Relaxed structures from a DFT study of these cases:
- N on O's site with added F near the interface of amorphous Al2O3 on amorphous InGaZnO4
- N on O's site near the interface of amorphous Al2O3 on amorphous InGaZnO4

They can include metastable forms and reference structures, such as a clean host or a free molecule. Learned potentials proposed many of the starting structures, and made any amorphous part.

A periodic cell (Al52Ga20In20NO157Zn20, charge -1), relaxed in r2SCAN:
270
Lattice="11 0 0 0 11 0 0 0 25.6374" pbc="T T T"
O 7.455 9.469 0.205
O 0.281 9.851 0.186
Ga 8.281 3.689 0.367
In 2.483 3.811 0.482
O 5.543 7.106 0.635
Zn 3.554 0.431 0.704
Zn 7.048 0.322 0.816
In 9.344 9.069 0.901
Ga 5.703 5.196 1.118
O 9.026 5.243 1.104
O 1.356 7.673 1.149
O 5.812 3.154 1.222
In 10.931 6.127 1.22
In 3.491 7.374 1.154
O 3.807 5.173 1.513
O 2.892 2.025 1.598
Zn 10.89 2.81 1.643
O 0.312 0.886 1.682
O 8.974 2.607 1.744
O 3.284 9.748 1.729
Zn 1.365 9.559 1.854
O 0.916 4.387 2.051
O 8.685 10.631 2.247
O 9.392 7.658 2.45
O 5.978 0.47 2.512
O 6.499 5.575 2.739
Ga 5.693 2.277 2.814
Zn 8.394 5.929 2.889
Ga 10.24 0.246 2.997
O 3.875 7.317 3.249
Ga 2.632 1.917 3.405
Zn 3.894 4.752 3.484
O 0.278 9.696 3.49
O 0.463 6.609 3.61
Zn 8.76 2.83 3.655
In 4.037 9.561 3.658
O 4.214 2.797 3.786
Ga 0.666 4.641 3.888
In 7.255 10.448 3.902
O 1.113 2.716 4.062
O 6.905 2.791 4.117
Ga 10.258 8.078 4.079
O 5.909 8.932 4.102
O 9.794 4.439 4.191
Zn 2.218 7.056 4.272
O 2.888 0.338 4.42
In 5.857 6.797 4.396
O 9.824 1.258 4.469
O 2.316 5.101 4.706
O 7.991 6.562 4.924
O 8.851 9.412 4.909
O 4.961 4.947 5.142
Zn 1.396 10.138 5.083
O 2.729 8.723 5.191
Ga 5.939 3.393 5.596
O 7.179 0.44 5.751
Zn 0.327 2.226 5.757
O 10.588 7.908 5.904
In 8.9 4.831 6.052
In 9.288 0.11 6.179
Zn 3.311 1.043 6.419
O 5.42 7.225 6.445
In 8.466 7.941 6.512
O 4.55 2.559 6.584
In 2.904 4.21 6.554
O 0.387 10.732 6.588
O 1.887 2.321 6.909
O 9.921 2.971 6.896
N 7.137 4.09 6.917
In 3.832 8.357 6.983
Zn 0.341 6.638 7.115
O 4.303 10.49 7.186
O 1.042 4.931 7.276
Zn 5.846 5.565 7.376
O 9.282 6.27 7.596
In 6.472 10.908 7.642
O 1.776 7.945 7.726
O 7.302 8.95 7.89
Ga 0.817 9.548 7.955
O 8.589 0.55 8.071
In 8.151 2.663 8.224
O 4.223 4.652 8.19
Ga 4.619 2.78 8.567
In 0.328 3.427 8.591
O 6.234 1.859 8.658
O 10.227 9.232 8.829
O 4.258 8.479 9.068
Ga 3.954 10.424 9.142
O 3.559 1.315 9.178
Zn 8.34 5.651 9.226
O 6.279 6.131 9.291
O 2.037 10.088 9.276
O 10.967 1.53 9.55
O 9.257 3.95 9.513
Zn 2.342 7.834 9.676
In 6.408 8.286 9.691
O 5.788 10.446 9.77
In 9.564 0.056 9.936
Zn 1.727 0.947 9.877
O 1.839 3.905 9.983
Ga 4.81 5.328 10.205
Ga 10.092 8.047 10.287
O 4.742 3.467 10.421
O 8.412 7.253 10.382
O 0.621 7.073 10.466
Zn 6.256 1.279 10.573
O 8.175 1.455 10.614
O 3.343 6.473 10.674
Ga 3.05 3.033 11.164
O 9.877 9.531 11.419
In 9.273 2.919 11.534
In 1.378 5.387 11.551
O 2.267 1.455 11.678
O 3.415 9.347 11.82
O 5.539 5.983 11.954
Zn 7.606 6.323 12.037
Ga 4.311 7.531 11.96
O 5.953 8.557 11.961
O 10.989 3.824 12.088
O 5.294 1.246 12.231
O 8.199 4.547 12.383
Zn 5.013 10.367 12.372
O 2.945 4.281 12.496
O 10.21 1.232 12.797
Ga 1.044 1.33 13.029
Ga 9.86 8.994 13.169
O 8.364 7.791 13.28
Ga 2.326 9.123 13.31
Zn 4.452 4.961 13.376
O 3.335 7.343 13.491
O 0.601 8.284 13.467
Ga 5.974 2.063 13.695
O 0.719 5.598 13.679
Al 0.045 4.01 13.846
Ga 6.74 8.486 13.773
O 7.815 2.211 13.852
O 1.582 10.788 13.89
O 5.927 3.878 13.991
Al 7.823 4.065 14.04
O 6.276 10.226 14.069
O 1.067 2.653 14.31
Al 0.705 6.978 14.68
O 9.551 9.96 14.671
In 9.355 1.083 14.772
O 9.544 3.895 14.822
O 7.521 5.587 15.028
O 3.157 9.243 15.087
O 5.782 7.627 15.212
O 4.184 5.708 15.344
Al 3.709 7.52 15.312
O 5.339 1.465 15.375
Al 1.99 10.459 15.623
O 10.27 7.242 15.654
Al 6.22 10.951 15.674
Al 5.882 5.68 15.812
O 2.042 6.79 15.771
O 3.109 3.413 15.857
Al 8.698 6.491 16.043
Al 1.433 2.544 16.083
Al 2.537 5.07 16.115
Al 9.882 8.983 16.147
O 7.858 0.305 16.231
O 2.281 1.014 16.3
O 10.579 1.89 16.407
Al 4.63 2.762 16.419
O 0.749 4.275 16.409
O 8.227 8.235 16.374
O 0.546 9.667 16.373
Al 9.892 3.589 16.66
O 5.79 4.092 16.762
O 5.574 9.765 16.8
Al 6.546 8.218 16.927
O 8.116 2.797 17.222
O 8.953 5.138 17.197
O 4.013 7.689 17.302
O 6.666 6.389 17.363
Al 7.319 4.302 17.615
O 2.786 10.188 17.72
Al 7.936 1.148 17.773
O 4.338 1.935 17.937
O 2.642 5.229 17.89
Al 4.244 9.328 17.863
O 1.566 2.53 18.113
Al 1.049 9.587 18.078
Al 2.677 1.059 18.151
Al 2.79 6.897 18.342
O 10.314 3.479 18.52
Al 1.157 4.32 18.473
O 10.193 9.077 18.487
O 1.411 7.953 18.574
O 6.525 0.534 18.663
Al 10.923 1.786 18.707
O 6.768 8.496 18.717
O 9.358 0.796 18.756
O 0.125 5.748 18.836
O 0.882 0.174 18.866
Al 7.216 6.771 19.141
Al 9.48 5.031 19.201
Al 10.714 7.423 19.246
O 7.472 4.727 19.327
O 8.955 6.824 19.335
Al 5.153 1.51 19.482
Al 9.504 10.271 19.639
O 4.584 9.343 19.655
Al 6.412 9.96 19.798
O 3.376 0.892 19.9
O 3.477 6.756 19.97
O 1.847 4.249 20.302
O 5.967 6.38 20.358
O 0.447 1.875 20.499
O 6.005 2.792 20.482
O 8.023 10.152 20.522
Al 0.988 0.162 20.742
Al 6.164 4.613 20.792
Al 4.861 7.752 20.773
O 5.599 0.342 20.892
O 9.773 4.691 20.931
O 2.109 9.744 20.864
Al 2.945 5.446 21.024
O 0.129 7.452 20.978
Al 3.792 10.48 20.958
O 10.467 10.301 21.079
Al 1.304 3.016 21.454
O 6.218 8.762 21.482
O 4.369 4.543 21.627
Al 0.063 5.759 21.795
Al 1.691 8.139 21.759
Al 6.589 1.645 21.853
O 3.622 8.207 22.042
O 1.834 6.247 22.149
Al 7.599 9.605 22.151
O 8.263 2.315 22.262
O 7.192 4.83 22.317
Al 8.884 4.176 22.39
O 2.68 2.446 22.51
O 1.005 0.408 22.561
O 0.42 3.958 22.633
O 3.896 10.931 22.772
Al 4.136 3.362 22.937
Al 10.62 10.182 22.872
O 6.984 0.076 23.04
O 9.056 9.032 23.008
O 9.766 5.906 23.069
O 5.602 2.384 23.169
Al 2.479 0.831 23.309
O 0.783 8.8 23.262
O 5.02 6.365 23.602
Al 6.576 5.7 23.743
Al 4.118 7.823 23.665
Al 9.242 7.406 23.765
Al 5.356 10.776 23.796
Al 8.703 1.702 23.882
O 9.984 0.486 24.186
O 9.304 3.515 24.221
Al 0.084 3.934 24.332
O 7.553 7.117 24.262
O 5.301 9.064 24.262
O 4.039 3.455 24.717
O 2.81 7.935 24.81
O 2.16 0.482 24.966
Al 1.034 8.317 24.993
Al 5.686 2.585 25.079
O 6.686 4.555 25.135
O 7.513 1.931 25.208
O 0.999 5.146 25.192
O 10.263 7.604 25.201
Al 6.472 8.167 25.241
O 5.198 0.755 25.285
O 0.56 2.542 25.325
Al 0.445 0.695 25.47

A periodic cell (Al52Ga20In20NO157Zn20, charge -1), relaxed in r2SCAN:
270
Lattice="11 0 0 0 11 0 0 0 25.6374" pbc="T T T"
O 7.584 9.479 0.197
O 0.286 9.912 0.225
Ga 8.299 3.754 0.319
In 2.566 3.94 0.494
O 5.688 7.187 0.624
Zn 6.957 0.244 0.69
Zn 3.562 0.526 0.686
In 9.417 9.084 1.046
Ga 5.694 5.303 1.062
O 8.963 5.337 1.079
In 3.571 7.507 1.085
O 1.387 7.716 1.123
O 5.84 3.214 1.168
In 10.948 6.138 1.179
O 3.839 5.376 1.304
O 3.056 2.188 1.625
O 9.085 2.67 1.608
Zn 10.987 2.883 1.648
O 3.345 9.788 1.58
O 0.391 0.958 1.73
Zn 1.467 9.643 1.841
O 0.934 4.463 2.165
O 5.796 0.259 2.318
O 8.782 10.588 2.441
O 9.641 7.538 2.519
Ga 5.798 2.09 2.564
O 6.393 5.567 2.826
Zn 8.431 5.814 2.957
Ga 10.352 0.293 3.084
O 4.29 7.673 3.093
Ga 2.821 1.999 3.427
Zn 8.856 2.884 3.528
O 0.388 9.719 3.476
In 4.266 9.854 3.489
O 1.041 6.703 3.676
O 7.184 2.038 3.773
O 4.573 2.63 3.862
Zn 4.955 4.665 3.899
Ga 1.317 4.857 3.972
Ga 10.726 7.968 3.963
O 2.868 0.321 4.117
In 7.372 10.9 4.136
O 9.356 4.572 4.241
O 1.592 2.982 4.329
Zn 2.86 7.101 4.28
In 6.016 7.283 4.333
O 6.026 9.359 4.441
O 10.086 1.451 4.476
O 3.188 5.165 4.531
O 7.936 6.897 4.994
Zn 1.581 10.156 5.042
O 2.956 8.816 5.13
O 6.141 4.215 5.387
Ga 5.7 2.434 5.496
O 8.759 10.053 5.486
Zn 0.159 2.935 5.686
O 10.679 8.147 5.753
O 6.544 0.881 5.913
O 0.869 4.919 5.895
In 8.264 4.971 5.969
O 5.023 6.798 6.154
In 2.819 4.086 6.397
In 9.766 0.534 6.492
O 4.142 2.349 6.59
In 8.673 8.231 6.606
Zn 0.296 6.549 6.745
O 0.833 10.754 6.731
O 9.801 2.581 7.042
In 3.863 8.288 6.956
Zn 2.743 0.945 7.11
O 1.538 2.547 7.186
O 4.128 10.403 7.313
Zn 5.689 5.38 7.422
O 9.47 6.401 7.443
O 1.739 7.7 7.623
In 6.339 10.839 7.67
N 7.389 4.464 7.774
O 7.021 8.83 7.798
Ga 0.807 9.311 7.912
O 8.408 0.446 8.136
O 3.987 4.525 8.062
In 8.047 2.609 8.47
Ga 4.407 2.725 8.563
O 10.104 9.087 8.628
O 6.029 1.825 8.664
In 0.249 3.028 8.797
Zn 8.486 5.517 8.983
O 3.308 1.174 9.134
O 4.16 8.342 9.061
Ga 3.858 10.235 9.224
O 5.86 6.172 9.331
O 1.936 9.771 9.366
O 10.945 1.105 9.567
Zn 2.24 7.622 9.603
O 9.48 3.795 9.661
In 6.287 8.173 9.663
O 5.673 10.373 9.852
O 1.699 3.882 10.017
In 9.331 10.934 9.978
Zn 1.637 0.515 10.144
Ga 9.965 7.893 10.107
O 8.303 7.063 10.227
O 4.54 3.418 10.398
Ga 4.659 5.285 10.355
O 0.478 6.94 10.393
Zn 6.107 1.272 10.564
O 8.05 1.508 10.591
O 3.169 6.408 10.791
Ga 2.882 2.994 11.197
O 9.733 9.363 11.29
In 1.208 5.322 11.588
O 2.192 1.387 11.728
In 9.208 2.867 11.667
O 3.381 9.355 11.832
Zn 7.512 6.257 11.938
O 5.415 5.917 12.048
Ga 4.216 7.499 11.988
O 5.888 8.473 11.981
O 5.216 1.215 12.248
O 10.967 3.678 12.257
O 8.115 4.52 12.397
Zn 5.02 10.317 12.353
O 2.834 4.219 12.544
O 10.116 1.083 12.766
Ga 0.934 1.273 13.048
Ga 9.788 8.924 13.08
O 8.304 7.725 13.222
Ga 2.288 9.125 13.322
Zn 4.347 4.876 13.435
O 0.546 8.279 13.416
O 3.248 7.361 13.523
Ga 5.925 2.025 13.696
O 0.617 5.602 13.655
O 7.773 2.175 13.801
Ga 6.694 8.425 13.764
O 1.522 10.753 13.919
O 5.866 3.83 14.036
Al 0.059 3.99 14.03
Al 7.754 4.045 14.054
O 6.265 10.182 14.067
O 0.994 2.523 14.352
Al 0.667 6.985 14.643
O 9.486 9.926 14.577
In 9.31 1.061 14.773
O 9.452 3.816 14.842
O 7.471 5.565 15.043
O 3.116 9.24 15.118
O 5.743 7.601 15.227
Al 3.65 7.512 15.329
O 5.317 1.438 15.389
O 4.126 5.697 15.351
O 10.219 7.232 15.601
Al 1.943 10.442 15.652
Al 6.196 10.921 15.666
O 3.077 3.401 15.846
Al 5.83 5.681 15.822
O 1.979 6.783 15.763
Al 8.659 6.481 16.032
Al 9.833 8.97 16.036
Al 1.411 2.523 16.095
O 0.676 4.266 16.148
Al 2.46 5.053 16.094
O 7.839 0.295 16.227
O 2.248 0.997 16.322
Al 4.601 2.754 16.418
O 8.197 8.233 16.36
O 0.462 9.669 16.381
O 10.537 1.869 16.479
Al 9.835 3.578 16.663
O 5.745 4.096 16.785
O 5.539 9.747 16.797
Al 6.519 8.21 16.929
O 8.078 2.805 17.235
O 8.934 5.146 17.196
O 3.969 7.667 17.299
O 6.646 6.384 17.372
Al 7.287 4.321 17.618
O 2.73 10.163 17.717
Al 7.903 1.149 17.772
Al 4.196 9.314 17.847
O 4.296 1.932 17.938
O 2.541 5.214 17.869
O 1.543 2.577 18.078
Al 0.983 9.584 18.093
Al 2.635 1.052 18.156
Al 2.74 6.881 18.336
O 10.314 3.511 18.505
O 6.489 0.532 18.647
Al 10.884 1.791 18.645
Al 1.151 4.312 18.616
O 1.377 7.947 18.568
O 10.193 9.095 18.586
O 6.753 8.5 18.712
O 0.866 0.208 18.84
O 9.321 0.816 18.766
O 0.115 5.752 18.882
Al 7.206 6.785 19.143
Al 9.459 5.045 19.214
O 7.472 4.734 19.331
O 8.941 6.831 19.343
Al 10.695 7.438 19.28
Al 5.121 1.509 19.475
O 4.557 9.344 19.634
Al 9.48 10.306 19.667
Al 6.385 9.967 19.789
O 3.337 0.888 19.9
O 3.462 6.747 19.952
O 1.866 4.254 20.34
O 5.951 6.385 20.345
O 0.441 1.919 20.458
O 5.995 2.797 20.454
O 7.992 10.177 20.518
Al 0.972 0.205 20.727
Al 4.849 7.762 20.746
Al 6.159 4.62 20.78
O 2.061 9.758 20.849
O 5.57 0.348 20.88
O 9.777 4.704 20.944
O 0.111 7.472 21.008
Al 3.755 10.465 20.952
Al 2.951 5.473 21.053
O 10.441 10.379 21.098
Al 1.299 3.007 21.474
O 6.208 8.77 21.46
O 4.378 4.564 21.62
Al 6.601 1.653 21.82
Al 0.065 5.778 21.817
Al 1.666 8.174 21.775
O 3.618 8.26 22.007
Al 7.591 9.612 22.142
O 8.268 2.336 22.25
O 1.837 6.283 22.16
O 7.191 4.852 22.295
Al 8.874 4.193 22.39
O 1.006 0.469 22.542
O 2.694 2.459 22.494
O 0.447 3.984 22.642
O 3.869 10.936 22.76
Al 4.146 3.371 22.912
Al 10.611 10.243 22.882
O 6.985 0.099 23.008
O 9.061 9.075 22.994
O 5.613 2.4 23.123
O 9.786 5.938 23.088
Al 2.475 0.862 23.313
O 0.769 8.857 23.274
O 5.025 6.431 23.568
Al 4.147 7.902 23.633
Al 6.579 5.755 23.703
Al 5.349 10.827 23.744
Al 9.279 7.459 23.765
Al 8.709 1.727 23.875
O 9.999 0.532 24.187
O 9.314 3.543 24.199
O 7.578 7.161 24.185
O 5.362 9.119 24.24
Al 0.099 3.941 24.336
O 4.057 3.477 24.678
O 2.83 8.035 24.76
O 2.156 0.538 24.971
Al 5.712 2.642 25.022
Al 1.048 8.388 25.012
O 6.69 4.603 25.088
O 5.197 0.81 25.223
O 7.505 1.95 25.18
O 0.993 5.158 25.212
O 10.268 7.662 25.224
Al 6.561 8.224 25.193
O 0.585 2.578 25.338
Al 0.448 0.745 25.505

A periodic cell (Al52Ga20In20NO157Zn20, charge -1), relaxed in r2SCAN:
270
Lattice="11 0 0 0 11 0 0 0 25.6374" pbc="T T T"
O 7.586 9.476 0.196
O 0.292 9.909 0.214
Ga 8.304 3.749 0.309
In 2.568 3.94 0.486
O 5.689 7.183 0.619
Zn 6.963 0.244 0.685
Zn 3.566 0.529 0.684
In 9.421 9.083 1.038
Ga 5.697 5.3 1.055
O 8.963 5.334 1.07
In 3.574 7.505 1.083
O 1.39 7.713 1.122
O 5.838 3.214 1.161
In 10.948 6.135 1.176
O 3.842 5.373 1.303
O 3.057 2.191 1.623
O 9.09 2.669 1.603
Zn 10.992 2.882 1.638
O 3.347 9.79 1.579
O 0.394 0.956 1.719
Zn 1.469 9.645 1.832
O 0.935 4.463 2.163
O 5.801 0.26 2.318
O 8.782 10.59 2.431
O 9.641 7.537 2.514
Ga 5.799 2.092 2.558
O 6.395 5.569 2.82
Zn 8.432 5.814 2.945
Ga 10.352 0.295 3.071
O 4.291 7.675 3.09
Ga 2.821 2.003 3.425
Zn 8.859 2.887 3.52
O 0.388 9.721 3.469
In 4.266 9.857 3.487
O 1.042 6.705 3.676
O 7.185 2.043 3.767
O 4.574 2.633 3.858
Zn 4.955 4.668 3.889
Ga 1.32 4.86 3.968
Ga 10.726 7.971 3.957
O 2.869 0.326 4.117
In 7.369 10.903 4.125
O 9.358 4.576 4.233
O 1.594 2.986 4.329
Zn 2.86 7.105 4.277
In 6.017 7.286 4.326
O 6.024 9.362 4.443
O 10.09 1.454 4.464
O 3.19 5.169 4.528
O 7.936 6.902 4.989
Zn 1.579 10.16 5.036
O 2.955 8.821 5.126
O 6.142 4.223 5.378
Ga 5.704 2.441 5.489
O 8.757 10.054 5.472
Zn 0.166 2.941 5.685
O 10.68 8.153 5.747
O 6.548 0.888 5.906
O 0.873 4.925 5.895
In 8.264 4.976 5.958
O 5.025 6.807 6.15
In 2.823 4.095 6.396
In 9.767 0.537 6.471
O 4.149 2.357 6.588
In 8.672 8.234 6.595
Zn 0.299 6.558 6.741
O 0.832 10.761 6.727
In 3.867 8.298 6.949
O 9.808 2.58 7.034
Zn 2.747 0.955 7.109
O 1.543 2.552 7.186
O 4.127 10.415 7.307
Zn 5.693 5.39 7.414
O 9.473 6.409 7.439
O 1.742 7.712 7.62
In 6.343 10.844 7.661
N 7.39 4.47 7.763
O 7.029 8.837 7.797
Ga 0.813 9.322 7.911
O 8.415 0.451 8.119
O 3.996 4.535 8.057
In 8.051 2.611 8.447
Ga 4.419 2.734 8.557
O 10.111 9.096 8.633
O 6.038 1.828 8.659
In 0.257 3.029 8.8
Zn 8.485 5.522 8.974
O 3.314 1.185 9.143
O 4.164 8.354 9.054
Ga 3.864 10.248 9.218
O 5.87 6.182 9.325
O 1.942 9.784 9.366
O 10.953 1.116 9.59
O 9.471 3.787 9.642
Zn 2.253 7.64 9.598
In 6.291 8.182 9.662
O 5.679 10.379 9.842
O 1.722 3.89 9.998
In 9.342 10.923 9.952
Ga 9.974 7.895 10.109
Zn 1.643 0.518 10.168
O 8.314 7.064 10.225
O 4.56 3.425 10.391
Ga 4.674 5.293 10.354
O 0.495 6.954 10.391
Zn 6.113 1.269 10.559
O 8.057 1.482 10.591
O 3.185 6.424 10.785
Ga 2.899 2.997 11.181
O 9.747 9.367 11.292
In 9.201 2.856 11.643
In 1.248 5.344 11.57
O 2.202 1.404 11.745
O 3.384 9.367 11.842
Zn 7.521 6.254 11.935
O 5.428 5.926 12.045
Ga 4.226 7.51 11.991
O 5.893 8.485 11.979
O 5.234 1.221 12.25
O 10.964 3.705 12.175
O 8.134 4.517 12.397
Zn 5.023 10.326 12.366
O 2.855 4.231 12.521
O 10.143 1.134 12.799
Ga 0.963 1.301 13.086
Ga 9.796 8.913 13.078
O 8.308 7.721 13.213
Ga 2.29 9.132 13.331
Zn 4.357 4.884 13.437
O 0.556 8.271 13.419
O 3.256 7.36 13.523
Ga 5.94 2.032 13.7
O 0.644 5.585 13.666
O 7.789 2.188 13.826
Ga 6.703 8.427 13.763
Al 0.016 3.989 13.918
O 1.522 10.765 13.936
O 5.877 3.837 14.025
Al 7.766 4.054 14.057
O 6.274 10.186 14.067
O 1.013 2.609 14.355
Al 0.678 6.975 14.647
O 9.491 9.916 14.571
In 9.314 1.047 14.785
O 9.486 3.868 14.841
O 7.473 5.57 15.041
O 3.117 9.241 15.116
O 5.748 7.607 15.224
Al 3.66 7.515 15.33
O 5.325 1.44 15.389
O 4.139 5.7 15.352
O 10.226 7.225 15.598
Al 1.95 10.442 15.67
Al 6.202 10.922 15.668
Al 5.839 5.683 15.829
O 1.99 6.777 15.766
O 3.081 3.406 15.856
Al 8.668 6.472 16.035
Al 9.837 8.964 16.035
Al 1.405 2.535 16.113
Al 2.491 5.06 16.12
O 7.846 0.278 16.232
O 2.247 1.007 16.318
O 10.537 1.874 16.435
Al 4.604 2.751 16.423
O 0.708 4.269 16.368
O 8.204 8.225 16.358
O 0.462 9.667 16.385
Al 9.848 3.576 16.672
O 5.751 4.093 16.782
O 5.543 9.751 16.796
Al 6.524 8.213 16.929
O 8.079 2.791 17.218
O 8.926 5.136 17.198
O 3.978 7.677 17.296
O 6.643 6.388 17.372
Al 7.291 4.302 17.62
O 2.729 10.164 17.703
Al 7.913 1.141 17.774
Al 4.201 9.322 17.848
O 4.299 1.923 17.939
O 2.603 5.226 17.888
O 1.54 2.545 18.109
Al 0.98 9.577 18.099
Al 2.636 1.048 18.162
Al 2.76 6.893 18.346
O 10.287 3.485 18.523
Al 1.133 4.325 18.503
O 6.495 0.529 18.648
O 1.384 7.944 18.569
O 10.192 9.083 18.583
Al 10.893 1.791 18.702
O 6.762 8.502 18.711
O 9.331 0.807 18.766
O 0.101 5.751 18.843
O 0.865 0.193 18.86
Al 7.207 6.783 19.141
Al 9.46 5.035 19.216
O 7.468 4.723 19.33
Al 10.695 7.426 19.274
O 8.939 6.822 19.351
Al 5.123 1.5 19.477
O 4.564 9.343 19.633
Al 9.487 10.295 19.668
Al 6.393 9.964 19.791
O 3.345 0.873 19.901
O 3.468 6.764 19.963
O 1.841 4.269 20.304
O 5.955 6.383 20.343
O 0.436 1.899 20.491
O 5.995 2.791 20.452
O 7.998 10.177 20.52
Al 0.976 0.186 20.743
Al 6.157 4.615 20.773
Al 4.857 7.759 20.753
O 2.066 9.744 20.849
O 5.578 0.342 20.883
O 9.782 4.699 20.945
Al 2.944 5.464 21.027
O 0.121 7.454 20.998
Al 3.759 10.451 20.959
O 10.443 10.36 21.104
Al 1.307 3.026 21.448
O 6.217 8.767 21.46
O 4.373 4.558 21.604
Al 6.603 1.651 21.817
Al 0.077 5.767 21.814
Al 1.674 8.159 21.771
O 3.63 8.274 22.011
Al 7.598 9.611 22.143
O 8.268 2.333 22.244
O 1.852 6.278 22.157
O 7.191 4.848 22.29
Al 8.873 4.189 22.384
O 2.692 2.455 22.477
O 1.013 0.436 22.557
O 0.465 3.989 22.637
O 3.875 10.939 22.762
Al 4.143 3.368 22.9
Al 10.614 10.226 22.888
O 6.993 0.099 23.012
O 9.063 9.068 22.999
O 5.614 2.399 23.119
O 9.796 5.931 23.088
Al 2.479 0.864 23.31
O 0.767 8.831 23.271
O 5.029 6.429 23.561
Al 4.152 7.901 23.633
Al 6.581 5.751 23.696
Al 5.354 10.826 23.744
Al 9.285 7.45 23.763
Al 8.709 1.72 23.868
O 9.999 0.527 24.186
O 9.319 3.538 24.189
O 7.582 7.154 24.184
O 5.367 9.118 24.24
Al 0.103 3.944 24.326
O 4.055 3.475 24.668
O 2.836 8.031 24.761
O 2.163 0.545 24.971
Al 5.713 2.643 25.014
Al 1.052 8.378 25.009
O 6.691 4.598 25.081
O 5.203 0.81 25.223
O 7.508 1.952 25.175
O 0.995 5.158 25.209
O 10.27 7.656 25.227
Al 6.566 8.22 25.19
O 0.587 2.579 25.33
Al 0.452 0.745 25.495
